Relaxed point defects in ZrSn3O8 (P-421m)

Each is one defect in a periodic cell, named by the atoms that it adds and removes. Nearby atoms may have rearranged, and its site needn't be the most stable one. Unless it was free, the lattice is the bulk crystal's, which may come from another functional.

Zr in place of one O atom (O127Sn48Zr17, charge +1, atomic moments summing to 0.8 μB), loosely relaxed in r2SCAN:
192
Lattice="9.5772 0 0 0 9.5772 0 0 0 25.7341" pbc="T T T"
O 3.292 0.933 0.816
O 8.114 0.941 0.778
Zr 0.021 2.395 0.792
Zr 4.763 2.398 0.791
O 1.498 3.844 0.809
O 6.243 3.862 0.782
O 3.323 5.726 0.789
O 8.076 5.746 0.787
Zr 4.799 7.186 0.791
Zr 9.562 7.185 0.799
O 1.47 8.626 0.773
O 6.289 8.634 0.816
Zr 7.219 0.025 2.414
O 5.717 1.457 2.425
O 8.659 3.355 2.437
Zr 2.412 4.795 2.434
Zr 7.174 4.799 2.39
O 3.864 8.113 2.442
Zr 2.342 9.545 2.409
O 0.872 1.42 2.46
O 3.888 3.334 2.472
O 0.89 6.218 2.463
O 5.681 6.241 2.473
O 8.704 8.152 2.489
O 3.365 0.91 4.028
Sn 4.814 2.346 4.032
Sn 9.56 2.45 4.047
O 1.488 3.816 4.016
O 6.252 3.805 4.039
Sn 4.782 7.22 4.045
O 8.034 1.074 4.087
O 3.31 5.765 4.122
O 8.059 5.772 4.054
Sn 9.573 7.14 4.074
O 1.558 8.468 4.081
O 6.243 8.668 4.055
O 0.892 1.205 5.406
Sn 7.156 0.043 5.642
Sn 7.054 4.801 5.605
O 5.725 6.299 5.641
O 8.62 8.209 5.592
Sn 2.478 9.534 5.603
O 5.699 1.433 5.698
O 3.971 3.299 5.653
O 8.719 3.579 5.664
Sn 2.536 4.741 5.705
O 3.932 8.161 5.698
O 0.731 6.24 5.855
O 8.172 0.848 7.284
O 3.22 1.013 7.284
Sn 0.392 1.832 7.277
Sn 4.806 2.375 7.281
O 6.256 3.868 7.284
Zr 0.171 4.529 7.285
O 3.484 5.79 7.288
O 8.029 5.79 7.287
Sn 4.873 7.227 7.282
Sn 9.445 7.515 7.28
O 6.328 8.643 7.287
O 1.412 8.825 7.283
O 0.735 6.242 8.72
Sn 7.161 0.049 8.92
O 5.7 1.443 8.873
O 3.967 3.299 8.911
O 8.72 3.567 8.901
Sn 2.539 4.754 8.863
O 5.717 6.299 8.927
O 3.93 8.154 8.872
Sn 7.052 4.801 8.954
O 8.623 8.204 8.972
Sn 2.472 9.531 8.953
O 0.889 1.214 9.152
O 3.354 0.902 10.528
O 8.035 1.052 10.491
Sn 4.808 2.354 10.533
Sn 9.57 2.449 10.515
O 1.497 3.844 10.518
O 6.253 3.826 10.535
O 3.304 5.753 10.465
O 8.051 5.761 10.507
Sn 9.57 7.148 10.495
Sn 4.784 7.218 10.524
O 1.566 8.489 10.493
O 6.251 8.676 10.506
Sn 7.201 0.015 12.101
O 0.9 1.439 12.088
O 5.718 1.452 12.118
O 3.87 3.331 12.084
O 8.659 3.362 12.106
Sn 2.397 4.786 12.096
Sn 7.179 4.8 12.123
O 0.897 6.215 12.083
O 5.698 6.244 12.086
O 3.864 8.127 12.107
O 8.679 8.147 12.067
Sn 2.366 9.561 12.106
O 3.305 0.937 13.679
O 8.114 0.941 13.687
Sn 0.008 2.393 13.692
Sn 4.776 2.397 13.696
O 1.477 3.845 13.686
O 6.249 3.858 13.692
O 3.318 5.727 13.675
O 8.095 5.745 13.692
Sn 4.793 7.185 13.693
Sn 9.57 7.187 13.683
O 1.463 8.631 13.69
O 6.273 8.634 13.677
Sn 2.395 0.001 15.281
Sn 7.18 0.001 15.279
O 0.928 1.458 15.278
O 5.711 1.458 15.272
O 3.858 3.332 15.278
O 8.651 3.332 15.271
Sn 2.391 4.792 15.278
Sn 7.181 4.788 15.286
O 0.923 6.248 15.266
O 5.713 6.248 15.277
O 3.862 8.121 15.273
O 8.649 8.122 15.272
O 3.325 0.933 16.866
O 8.108 0.937 16.863
Sn 4.788 2.394 16.869
Sn 9.575 2.397 16.867
O 1.462 3.859 16.865
O 6.253 3.853 16.868
O 3.319 5.726 16.863
O 8.111 5.723 16.866
Sn 0 7.184 16.863
Sn 4.786 7.185 16.868
O 1.467 8.642 16.864
O 6.252 8.645 16.864
Sn 2.393 0.001 18.455
Sn 7.183 0.001 18.455
O 0.93 1.462 18.453
O 5.718 1.461 18.456
O 3.856 3.329 18.454
O 8.646 3.328 18.455
Sn 2.393 4.79 18.456
Sn 7.182 4.789 18.456
O 5.718 6.25 18.453
O 0.929 6.252 18.453
O 3.857 8.117 18.455
O 8.646 8.117 18.451
O 3.324 0.938 20.046
O 8.12 0.935 20.045
Sn 0.001 2.394 20.043
Sn 4.786 2.396 20.043
O 1.461 3.853 20.047
O 6.246 3.855 20.045
O 3.329 5.724 20.046
O 8.115 5.728 20.044
Sn 4.789 7.183 20.042
Sn 9.575 7.185 20.042
O 1.457 8.644 20.044
O 6.252 8.64 20.046
Sn 7.186 0.001 21.63
O 0.936 1.455 21.641
O 5.728 1.453 21.631
O 3.849 3.335 21.64
O 8.637 3.336 21.632
Sn 2.394 4.79 21.632
Sn 7.182 4.791 21.626
O 0.938 6.244 21.634
O 5.726 6.243 21.638
O 3.848 8.125 21.632
O 8.642 8.124 21.641
Sn 2.389 9.576 21.628
O 3.32 0.921 23.236
O 8.099 0.933 23.248
O 1.466 3.871 23.244
O 6.263 3.857 23.238
O 3.31 5.723 23.247
O 8.106 5.712 23.239
O 1.478 8.646 23.248
O 6.258 8.655 23.24
Zr 4.792 2.387 23.254
Zr 9.572 2.403 23.258
Zr 0.004 7.179 23.262
Zr 4.784 7.189 23.254
Zr 2.404 0.009 24.878
O 0.933 1.469 24.898
O 5.698 1.454 24.914
O 3.856 3.321 24.893
O 8.659 3.335 24.913
Zr 2.393 4.794 24.889
Zr 7.175 4.784 24.871
O 0.912 6.244 24.92
O 5.712 6.254 24.896
O 3.879 8.129 24.911
O 8.65 8.114 24.904
Zr 7.177 9.575 24.884

Zr in place of one O atom (O127Sn48Zr17, charge +5, atomic moments summing to 0.7 μB), relaxed in r2SCAN:
192
Lattice="9.5772 0 0 0 9.5772 0 0 0 25.7341" pbc="T T T"
Zr 4.838 2.255 0.719
O 6.31 3.73 0.682
O 3.286 5.819 0.686
Zr 4.755 7.3 0.726
O 8.043 1.06 0.826
Zr 9.572 2.48 0.767
Zr 0.004 7.081 0.773
O 1.538 8.498 0.832
O 3.341 0.872 0.855
O 6.244 8.693 0.859
O 1.502 3.929 1.002
O 8.086 5.62 1.021
Zr 2.767 4.886 2.34
Zr 7.171 0.05 2.39
O 0.885 1.362 2.375
Zr 6.806 4.648 2.355
O 8.694 8.184 2.403
Zr 2.428 9.513 2.388
O 5.735 1.487 2.54
O 4.121 3.434 2.461
O 5.491 6.133 2.463
O 3.836 8.054 2.545
O 8.71 3.384 2.713
O 0.869 6.165 2.71
Zr 0.004 4.773 3.908
O 1.663 3.638 4.038
O 3.279 0.971 4.097
Sn 0.178 1.929 4.118
Sn 4.775 2.349 4.128
O 7.903 5.871 4.102
Sn 4.801 7.19 4.129
Sn 9.439 7.609 4.131
O 6.289 8.574 4.08
O 8.154 0.78 4.177
O 6.263 3.803 4.19
O 3.324 5.731 4.172
O 1.398 8.845 4.174
O 0.749 6.134 5.516
O 8.853 3.452 5.565
O 5.672 1.412 5.708
O 3.89 8.113 5.716
Sn 7.054 9.527 5.742
O 3.93 3.3 5.759
Sn 2.552 4.772 5.763
Sn 7.034 4.795 5.782
O 5.616 6.222 5.758
O 8.584 8.152 5.821
Sn 2.501 9.574 5.769
O 1.033 1.493 5.856
O 3.366 0.899 7.35
O 8.014 0.949 7.269
Sn 9.441 2.324 7.32
O 6.321 3.764 7.346
O 8.089 5.703 7.273
Sn 9.576 7.148 7.331
O 1.498 8.578 7.273
Sn 4.826 2.341 7.37
O 3.266 5.758 7.367
Sn 4.778 7.217 7.378
O 6.234 8.635 7.356
O 0.959 1.521 8.83
O 8.751 3.415 8.85
O 5.726 1.447 8.938
O 3.834 3.336 8.868
Sn 7.187 4.805 8.949
O 0.913 6.166 8.863
O 5.693 6.225 8.905
O 3.845 8.1 8.94
O 8.673 8.106 8.883
Sn 2.384 9.562 8.936
Sn 7.198 9.564 8.953
Sn 2.501 4.879 9.056
O 3.306 0.945 10.485
O 8.152 0.952 10.468
Sn 0.044 2.408 10.519
Sn 4.787 2.388 10.541
O 6.27 3.841 10.485
O 1.51 3.868 10.496
O 8.116 5.729 10.493
Sn 9.574 7.182 10.531
O 1.452 8.644 10.484
O 6.296 8.643 10.508
O 3.369 5.766 10.587
Sn 4.835 7.213 10.558
Sn 2.405 0.001 12.118
Sn 7.212 0.019 12.123
O 0.95 1.469 12.08
O 5.732 1.458 12.087
O 3.87 3.335 12.093
O 8.675 3.338 12.067
Sn 7.193 4.783 12.122
O 0.939 6.246 12.08
O 5.745 6.254 12.104
O 3.883 8.14 12.1
O 8.66 8.126 12.087
Sn 2.407 4.794 12.164
O 3.333 0.939 13.684
O 8.129 0.945 13.686
Sn 0.01 2.398 13.696
Sn 4.801 2.39 13.704
O 6.268 3.845 13.683
O 1.471 3.855 13.701
O 3.339 5.734 13.706
O 8.131 5.716 13.682
Sn 0.008 7.183 13.699
Sn 4.807 7.194 13.71
O 1.474 8.642 13.679
O 6.272 8.652 13.682
Sn 2.403 0.001 15.283
Sn 7.193 0 15.286
O 0.941 1.459 15.271
O 5.731 1.459 15.28
O 3.869 3.332 15.276
O 8.656 3.328 15.274
Sn 2.407 4.793 15.3
Sn 7.194 4.787 15.284
O 5.735 6.25 15.279
O 0.943 6.25 15.276
O 3.871 8.123 15.283
O 8.656 8.12 15.273
O 3.331 0.938 16.872
O 8.127 0.931 16.872
Sn 0.01 2.39 16.857
Sn 4.795 2.396 16.861
O 1.473 3.85 16.875
O 6.26 3.855 16.872
O 3.339 5.723 16.883
O 8.125 5.724 16.87
Sn 0.007 7.185 16.859
Sn 4.801 7.181 16.864
O 1.47 8.643 16.871
O 6.265 8.639 16.873
Sn 2.402 -0.001 18.444
Sn 2.4 4.783 18.449
Sn 7.194 4.79 18.443
Sn 7.193 9.575 18.445
O 0.942 1.457 18.464
O 5.73 1.452 18.456
O 3.864 3.327 18.467
O 8.655 3.33 18.457
O 0.939 6.244 18.459
O 5.732 6.248 18.468
O 3.866 8.123 18.459
O 8.653 8.117 18.465
Sn 0.004 2.397 20.016
Sn 4.804 2.381 20.016
Sn 0.01 7.175 20.017
Sn 4.79 7.191 20.019
O 3.35 0.925 20.064
O 8.113 0.948 20.064
O 6.269 3.827 20.054
O 1.458 3.859 20.068
O 3.325 5.745 20.057
O 8.135 5.711 20.066
O 1.481 8.622 20.064
O 6.244 8.646 20.064
Sn 7.183 0.001 21.612
O 0.939 1.436 21.632
O 3.878 3.357 21.626
Sn 2.412 4.804 21.607
Sn 7.179 4.766 21.606
O 5.714 6.213 21.629
O 8.653 8.132 21.635
Sn 2.409 9.569 21.611
O 5.734 1.461 21.69
O 8.641 3.317 21.682
O 0.951 6.251 21.683
O 3.86 8.11 21.692
Zr 0.031 2.363 23.205
Zr 4.762 2.437 23.213
O 1.526 3.806 23.212
O 8.065 5.758 23.215
Zr 4.827 7.13 23.216
Zr 9.559 7.199 23.207
O 8.156 0.883 23.288
O 3.265 0.962 23.265
O 6.261 3.893 23.32
O 3.329 5.675 23.317
O 6.323 8.603 23.261
O 1.434 8.679 23.286
Zr 2.33 4.706 24.845
Zr 2.379 9.575 24.846
Zr 7.203 9.559 24.845
O 5.689 1.388 24.854
O 8.764 3.426 24.894
Zr 7.26 4.858 24.85
O 0.825 6.138 24.903
O 3.9 8.174 24.862
O 0.946 1.51 25.016
O 3.828 3.265 25
O 5.765 6.3 25
O 8.635 8.046 25.019

Sn in place of one O atom (O127Sn49Zr16, charge +2), loosely relaxed in r2SCAN:
192
Lattice="9.5772 0 0 0 9.5772 0 0 0 25.7341" pbc="T T T"
O 3.314 0.934 0.796
O 8.118 0.945 0.792
Zr 0.015 2.393 0.765
Zr 4.775 2.405 0.789
O 1.478 3.859 0.77
O 6.249 3.872 0.804
O 3.319 5.728 0.816
O 8.095 5.738 0.785
Zr 4.801 7.195 0.778
Zr 9.562 7.197 0.785
O 1.47 8.64 0.782
O 6.278 8.656 0.814
Zr 7.208 0.05 2.401
Zr 2.355 4.77 2.372
Zr 7.199 4.807 2.387
O 3.886 8.127 2.442
Zr 2.374 9.556 2.382
O 0.927 1.475 2.457
O 5.733 1.497 2.453
O 3.828 3.313 2.476
O 8.68 3.353 2.456
O 0.877 6.219 2.467
O 5.735 6.267 2.451
O 8.682 8.159 2.484
O 3.423 0.888 4.02
Sn 4.782 2.395 4.045
Sn 9.571 2.422 4.04
O 6.201 3.856 4.049
O 3.374 5.768 4.014
Sn 4.82 7.202 4.016
O 8.066 0.996 4.122
O 1.475 3.891 4.134
O 8.074 5.78 4.083
Sn 9.567 7.185 4.06
O 1.553 8.511 4.056
O 6.23 8.653 4.064
O 1.006 1.248 5.361
O 8.659 3.478 5.595
Sn 7.097 4.783 5.609
Sn 2.522 4.912 5.592
Sn 2.536 9.523 5.571
Sn 7.094 9.565 5.646
O 5.673 1.475 5.694
O 3.813 3.324 5.7
O 0.926 6.275 5.742
O 5.727 6.264 5.673
O 3.863 8.037 5.695
O 8.619 8.133 5.683
O 7.994 0.821 7.29
O 3.275 0.929 7.284
Sn 0.324 1.364 7.274
Sn 4.773 2.405 7.287
O 6.232 3.901 7.287
Sn 0.221 3.963 7.288
O 8.279 5.562 7.294
O 3.365 5.714 7.279
Sn 4.831 7.159 7.284
Sn 9.541 7.297 7.291
O 6.206 8.632 7.285
O 1.294 8.925 7.288
O 5.668 1.477 8.884
O 3.816 3.322 8.876
Sn 2.463 4.883 8.942
O 5.728 6.274 8.896
O 0.939 6.351 8.856
O 3.863 8.043 8.871
O 8.603 8.133 8.894
Sn 7.086 9.563 8.925
O 8.66 3.462 8.977
Sn 7.102 4.788 8.953
Sn 2.527 9.531 8.993
O 1.012 1.289 9.19
O 8.059 0.974 10.459
Sn 4.776 2.407 10.523
Sn 9.565 2.419 10.537
O 1.465 3.904 10.475
O 6.214 3.871 10.52
O 3.346 5.741 10.521
O 8.067 5.771 10.494
Sn 4.8 7.191 10.544
Sn 9.563 7.204 10.517
O 1.551 8.557 10.524
O 6.224 8.658 10.514
O 3.414 0.882 10.551
Sn 2.384 0 12.133
Sn 7.186 0.038 12.11
O 0.927 1.474 12.101
O 5.73 1.496 12.094
O 3.834 3.333 12.085
O 8.647 3.35 12.099
Sn 2.375 4.797 12.126
Sn 7.188 4.808 12.122
O 0.899 6.241 12.085
O 5.721 6.255 12.099
O 3.864 8.12 12.105
O 8.658 8.159 12.08
O 3.322 0.944 13.69
O 8.114 0.952 13.686
Sn 0.002 2.403 13.707
Sn 4.783 2.41 13.696
O 1.457 3.864 13.692
O 6.248 3.873 13.684
O 3.319 5.735 13.681
O 8.107 5.745 13.689
Sn 4.791 7.196 13.704
Sn 9.57 7.197 13.695
O 1.46 8.649 13.696
O 6.259 8.659 13.674
Sn 2.395 0.012 15.292
Sn 7.179 0.012 15.283
O 0.93 1.471 15.281
O 5.716 1.475 15.27
O 3.856 3.342 15.272
O 8.645 3.341 15.275
Sn 2.392 4.804 15.288
Sn 7.18 4.8 15.287
O 0.926 6.262 15.27
O 5.717 6.262 15.276
O 3.859 8.129 15.276
O 8.644 8.131 15.272
O 3.326 0.945 16.868
O 8.11 0.946 16.863
Sn 4.787 2.406 16.869
Sn 9.574 2.407 16.872
O 1.461 3.869 16.865
O 6.249 3.868 16.865
O 3.324 5.736 16.865
O 8.111 5.733 16.864
Sn 4.787 7.196 16.872
Sn 9.575 7.194 16.868
O 1.463 8.654 16.867
O 6.249 8.658 16.863
Sn 2.393 0.011 18.457
Sn 7.181 0.011 18.455
O 0.931 1.472 18.453
O 5.72 1.473 18.454
O 3.856 3.34 18.453
O 8.644 3.339 18.455
Sn 2.393 4.801 18.455
Sn 7.181 4.799 18.455
O 0.93 6.261 18.453
O 5.72 6.262 18.453
O 3.856 8.128 18.455
O 8.644 8.128 18.452
O 3.326 0.949 20.045
O 8.121 0.946 20.044
Sn 0.001 2.403 20.038
Sn 4.787 2.406 20.039
O 1.459 3.861 20.043
O 6.246 3.865 20.045
O 3.329 5.734 20.045
O 8.116 5.737 20.044
Sn 4.79 7.193 20.038
Sn 9.575 7.194 20.039
O 1.456 8.653 20.045
O 6.251 8.652 20.046
Sn 2.392 0.008 21.622
Sn 7.188 0.013 21.623
O 0.939 1.465 21.639
O 5.73 1.465 21.634
O 3.849 3.343 21.64
O 8.64 3.346 21.632
Sn 2.392 4.795 21.62
Sn 7.185 4.8 21.621
O 0.936 6.25 21.635
O 5.732 6.255 21.636
O 3.852 8.136 21.632
O 8.64 8.133 21.641
O 3.322 0.931 23.239
O 8.103 0.941 23.247
Zr 4.792 2.4 23.248
Zr 9.575 2.412 23.244
O 1.471 3.881 23.248
O 6.263 3.868 23.236
O 3.316 5.735 23.231
O 8.107 5.718 23.246
Zr 4.793 7.199 23.24
O 1.477 8.654 23.242
O 6.259 8.668 23.242
Zr 0.003 7.187 23.251
Zr 2.403 0.009 24.862
Zr 7.174 0.006 24.87
O 0.929 1.469 24.897
O 5.707 1.472 24.917
O 3.869 3.343 24.903
O 8.649 3.331 24.911
Zr 2.414 4.821 24.858
Zr 7.172 4.786 24.865
O 0.927 6.266 24.919
O 5.71 6.258 24.897
O 3.872 8.123 24.907
O 8.647 8.123 24.906

Sn in place of one O atom (O127Sn49Zr16, charge +4), loosely relaxed in r2SCAN:
192
Lattice="9.5772 0 0 0 9.5772 0 0 0 25.7341" pbc="T T T"
O 3.304 0.924 0.841
O 8.144 0.93 0.795
Zr 0.03 2.386 0.762
Zr 4.772 2.387 0.777
O 6.257 3.85 0.826
O 1.481 3.857 0.78
O 3.339 5.718 0.82
O 8.116 5.703 0.815
Zr 4.825 7.188 0.777
Zr 9.562 7.182 0.768
O 1.449 8.646 0.807
O 6.29 8.657 0.844
Zr 2.376 4.773 2.335
Zr 7.243 0.053 2.383
Zr 7.193 4.778 2.377
Zr 2.367 9.535 2.393
O 0.94 1.472 2.514
O 5.741 1.472 2.47
O 3.839 3.315 2.507
O 8.691 3.337 2.5
O 0.911 6.233 2.497
O 5.761 6.259 2.492
O 3.864 8.114 2.461
O 8.657 8.113 2.508
Sn 4.789 2.354 4.036
O 3.378 5.791 3.998
Sn 4.818 7.222 4.021
O 6.227 8.658 4.049
O 3.359 0.904 4.08
Sn 0.032 2.43 4.061
O 6.246 3.794 4.09
Sn 9.558 7.15 4.056
O 8.125 0.999 4.179
O 1.461 3.925 4.173
O 8.147 5.658 4.168
O 1.463 8.574 4.159
Sn 2.625 4.871 5.546
O 1.037 1.493 5.649
Sn 7.062 4.761 5.635
O 8.583 8.122 5.639
Sn 7.071 9.544 5.619
Sn 2.481 9.56 5.641
O 5.701 1.463 5.698
O 3.862 3.299 5.706
O 5.682 6.241 5.688
O 3.842 8.051 5.701
O 8.751 3.359 5.884
O 0.878 6.192 5.863
O 8.008 0.741 7.293
O 3.348 0.902 7.292
Sn 9.572 1.848 7.282
Sn 4.792 2.362 7.285
O 6.241 3.862 7.291
Sn 0.309 4.587 7.283
O 3.337 5.668 7.286
O 8.166 5.699 7.299
Sn 4.798 7.183 7.285
Sn 9.496 7.501 7.287
O 6.233 8.611 7.291
O 1.372 8.866 7.292
O 8.743 3.357 8.72
O 0.869 6.213 8.742
O 1.022 1.496 8.931
O 5.7 1.471 8.886
O 3.865 3.296 8.876
Sn 7.066 4.763 8.932
O 5.678 6.241 8.892
O 3.84 8.047 8.879
O 8.589 8.128 8.942
Sn 7.065 9.541 8.947
Sn 2.478 9.562 8.926
Sn 2.596 4.849 9
O 8.101 0.972 10.422
O 1.47 3.921 10.433
O 8.126 5.663 10.429
O 1.474 8.605 10.438
O 3.346 0.903 10.498
Sn 0.015 2.422 10.512
Sn 4.789 2.362 10.535
O 6.258 3.813 10.497
Sn 4.804 7.209 10.544
Sn 9.562 7.162 10.517
O 6.231 8.658 10.527
O 3.351 5.764 10.56
O 0.941 1.47 12.048
Sn 7.214 0.027 12.118
O 5.734 1.462 12.084
O 3.846 3.323 12.061
O 8.669 3.342 12.057
Sn 2.385 4.782 12.148
Sn 7.191 4.787 12.118
O 0.922 6.237 12.06
O 5.742 6.251 12.07
O 3.855 8.114 12.089
O 8.644 8.114 12.056
Sn 2.381 9.559 12.11
O 3.317 0.933 13.659
O 8.137 0.937 13.671
Sn 0.012 2.39 13.698
Sn 4.786 2.392 13.699
O 1.462 3.85 13.683
O 6.256 3.851 13.664
O 3.333 5.721 13.677
O 8.123 5.719 13.665
Sn 4.804 7.186 13.702
Sn 9.573 7.184 13.697
O 1.45 8.645 13.665
O 6.271 8.649 13.661
Sn 2.402 -0.001 15.284
O 0.94 1.46 15.261
O 5.724 1.46 15.258
O 3.861 3.328 15.262
O 8.651 3.325 15.256
Sn 2.403 4.794 15.298
Sn 7.188 4.784 15.286
O 5.729 6.25 15.262
O 0.938 6.251 15.256
O 3.865 8.117 15.26
O 8.647 8.115 15.26
Sn 7.185 9.575 15.287
O 3.334 0.931 16.855
O 8.119 0.933 16.854
Sn 0.005 2.394 16.866
Sn 4.795 2.392 16.869
O 1.467 3.857 16.859
O 6.257 3.853 16.856
O 3.335 5.724 16.862
O 8.123 5.718 16.854
Sn 0.006 7.182 16.866
Sn 4.796 7.184 16.87
O 1.47 8.642 16.854
O 6.255 8.644 16.857
O 0.939 1.46 18.446
O 5.728 1.46 18.45
O 3.861 3.327 18.449
O 8.65 3.326 18.448
O 0.94 6.249 18.448
O 5.73 6.25 18.449
O 8.65 8.116 18.447
Sn 2.401 -0.001 18.452
Sn 7.189 -0.001 18.453
Sn 2.401 4.788 18.455
Sn 7.189 4.788 18.452
O 3.863 8.117 18.451
O 3.334 0.937 20.046
O 8.129 0.935 20.043
Sn 0.007 2.392 20.032
Sn 4.793 2.394 20.035
O 1.464 3.849 20.043
O 6.252 3.852 20.045
O 3.339 5.724 20.044
O 8.126 5.724 20.044
Sn 0.005 7.183 20.033
Sn 4.797 7.183 20.035
O 1.463 8.64 20.045
O 6.257 8.641 20.047
Sn 7.195 0.004 21.618
O 0.945 1.453 21.643
O 5.737 1.455 21.639
O 3.855 3.332 21.645
O 8.646 3.332 21.639
Sn 2.399 4.786 21.612
Sn 7.191 4.787 21.618
O 0.946 6.242 21.638
O 5.74 6.245 21.642
O 3.858 8.124 21.64
O 8.647 8.123 21.645
Sn 2.398 9.574 21.619
Zr 0.008 2.397 23.237
Zr 4.796 2.387 23.236
O 6.269 3.856 23.249
O 3.328 5.722 23.235
Zr 0.009 7.177 23.237
Zr 4.803 7.189 23.234
O 6.267 8.66 23.246
O 3.327 0.917 23.25
O 8.112 0.927 23.257
O 1.479 3.873 23.251
O 8.118 5.701 23.254
O 1.482 8.647 23.257
Zr 2.421 4.81 24.837
O 0.948 1.467 24.913
O 5.707 1.455 24.933
O 3.871 3.326 24.916
O 8.659 3.315 24.93
Zr 7.186 4.773 24.856
O 0.937 6.259 24.93
O 5.731 6.253 24.916
O 3.887 8.116 24.931
O 8.64 8.098 24.917
Zr 2.411 9.574 24.861
Zr 7.179 9.571 24.857

Sn in place of one O atom (O127Sn49Zr16, charge +3, atomic moments summing to 0.8 μB), loosely relaxed in r2SCAN:
192
Lattice="9.5772 0 0 0 9.5772 0 0 0 25.7341" pbc="T T T"
O 3.309 0.937 0.808
O 8.125 0.942 0.796
Zr 0.016 2.395 0.762
Zr 4.776 2.406 0.783
O 1.473 3.866 0.773
O 6.249 3.875 0.811
O 3.321 5.73 0.815
O 8.103 5.733 0.79
Zr 4.8 7.201 0.773
Zr 9.562 7.198 0.778
O 1.462 8.65 0.786
O 6.277 8.663 0.823
Zr 7.215 0.05 2.392
Zr 2.359 4.778 2.355
Zr 7.197 4.812 2.377
Zr 2.368 9.558 2.374
O 0.929 1.482 2.48
O 5.739 1.496 2.458
O 3.825 3.317 2.482
O 8.673 3.355 2.465
O 0.892 6.236 2.48
O 5.744 6.274 2.457
O 3.869 8.125 2.451
O 8.673 8.147 2.494
O 3.418 0.893 4.025
Sn 4.784 2.393 4.035
Sn 9.568 2.436 4.038
O 3.379 5.777 4.004
Sn 4.82 7.205 4.011
O 8.097 0.987 4.146
O 6.209 3.843 4.053
O 1.456 3.91 4.142
O 8.094 5.752 4.113
Sn 9.565 7.18 4.061
O 1.514 8.555 4.099
O 6.226 8.654 4.064
O 1.064 1.372 5.447
Sn 7.082 4.77 5.606
Sn 2.544 4.905 5.562
Sn 2.551 9.533 5.571
Sn 7.082 9.562 5.636
O 5.671 1.472 5.694
O 3.816 3.319 5.701
O 8.657 3.425 5.669
O 5.715 6.255 5.677
O 3.853 8.026 5.706
O 8.624 8.146 5.688
O 0.918 6.242 5.774
O 7.975 0.848 7.291
O 3.288 0.916 7.286
Sn 0.293 1.312 7.279
Sn 4.776 2.401 7.284
O 6.224 3.9 7.287
Sn 0.193 4.088 7.28
O 8.252 5.586 7.293
O 3.336 5.682 7.284
Sn 4.826 7.15 7.282
Sn 9.535 7.311 7.288
O 6.214 8.628 7.286
O 1.283 8.939 7.291
O 0.922 6.285 8.823
O 5.665 1.474 8.883
O 3.816 3.314 8.875
O 8.661 3.419 8.907
O 5.714 6.262 8.895
O 3.854 8.027 8.867
O 8.617 8.141 8.892
Sn 7.076 9.558 8.929
Sn 7.088 4.774 8.953
Sn 2.507 4.882 8.98
Sn 2.544 9.536 8.988
O 1.059 1.39 9.115
O 8.081 0.966 10.44
O 3.405 0.885 10.546
Sn 4.781 2.398 10.531
Sn 9.56 2.431 10.532
O 1.458 3.917 10.461
O 6.222 3.857 10.518
O 8.083 5.741 10.472
O 3.357 5.75 10.545
Sn 4.807 7.195 10.549
Sn 9.564 7.19 10.513
O 1.519 8.587 10.487
O 6.227 8.659 10.513
Sn 7.197 0.034 12.112
O 0.928 1.478 12.077
O 5.736 1.489 12.091
O 3.833 3.327 12.08
O 8.647 3.35 12.089
Sn 2.378 4.794 12.138
Sn 7.186 4.806 12.125
O 0.91 6.248 12.075
O 5.73 6.26 12.096
O 3.856 8.118 12.098
O 8.654 8.144 12.068
Sn 2.38 9.573 12.132
O 3.319 0.941 13.682
O 8.123 0.946 13.679
Sn 0.003 2.399 13.706
Sn 4.784 2.404 13.7
O 1.455 3.863 13.689
O 6.247 3.87 13.679
O 3.323 5.731 13.683
O 8.113 5.737 13.683
Sn 4.792 7.196 13.707
Sn 9.57 7.194 13.697
O 1.453 8.651 13.687
O 6.26 8.659 13.668
Sn 2.395 0.01 15.294
Sn 7.179 0.009 15.286
O 0.933 1.469 15.274
O 5.718 1.471 15.268
O 3.854 3.337 15.27
O 8.644 3.336 15.269
Sn 2.394 4.801 15.295
Sn 7.18 4.796 15.29
O 0.929 6.261 15.266
O 5.72 6.261 15.273
O 3.858 8.128 15.273
O 8.643 8.127 15.268
O 3.326 0.943 16.866
O 8.111 0.943 16.86
Sn 4.787 2.403 16.87
Sn 9.574 2.404 16.871
O 1.459 3.867 16.865
O 6.248 3.865 16.864
O 3.325 5.733 16.866
O 8.113 5.73 16.863
Sn 4.788 7.193 16.873
Sn 9.575 7.192 16.868
O 1.462 8.653 16.865
O 6.248 8.655 16.862
Sn 2.393 0.009 18.456
Sn 7.182 0.009 18.454
O 0.931 1.47 18.451
O 5.721 1.471 18.454
O 3.855 3.338 18.453
O 8.643 3.337 18.454
Sn 2.393 4.798 18.456
Sn 7.181 4.797 18.455
O 0.931 6.259 18.453
O 5.721 6.259 18.454
O 3.856 8.127 18.455
O 8.644 8.126 18.452
O 3.326 0.948 20.047
O 8.12 0.945 20.045
Sn 0.001 2.401 20.036
Sn 4.787 2.404 20.038
O 1.457 3.86 20.045
O 6.245 3.863 20.047
O 3.33 5.734 20.046
O 8.117 5.735 20.045
Sn 4.789 7.192 20.037
Sn 9.575 7.192 20.037
O 1.456 8.651 20.046
O 6.249 8.651 20.048
Sn 2.392 0.008 21.62
Sn 7.188 0.012 21.621
O 0.939 1.465 21.642
O 5.729 1.464 21.638
O 3.848 3.343 21.642
O 8.639 3.345 21.635
Sn 2.392 4.796 21.617
Sn 7.185 4.799 21.619
O 0.937 6.251 21.637
O 5.732 6.255 21.639
O 3.852 8.136 21.635
O 8.639 8.133 21.642
O 3.321 0.932 23.241
O 8.103 0.94 23.25
Zr 4.791 2.401 23.242
Zr 9.574 2.412 23.24
O 1.471 3.882 23.25
O 6.262 3.869 23.239
O 3.318 5.734 23.231
O 8.108 5.717 23.248
Zr 0.001 7.189 23.245
Zr 4.795 7.199 23.236
O 1.475 8.657 23.245
O 6.26 8.669 23.244
Zr 2.413 4.822 24.848
Zr 2.403 0.012 24.855
Zr 7.175 0.008 24.863
O 0.931 1.474 24.903
O 5.707 1.474 24.922
O 3.868 3.343 24.909
O 8.646 3.328 24.918
Zr 7.171 4.787 24.858
O 0.929 6.271 24.922
O 5.712 6.261 24.904
O 3.872 8.127 24.911
O 8.644 8.121 24.911
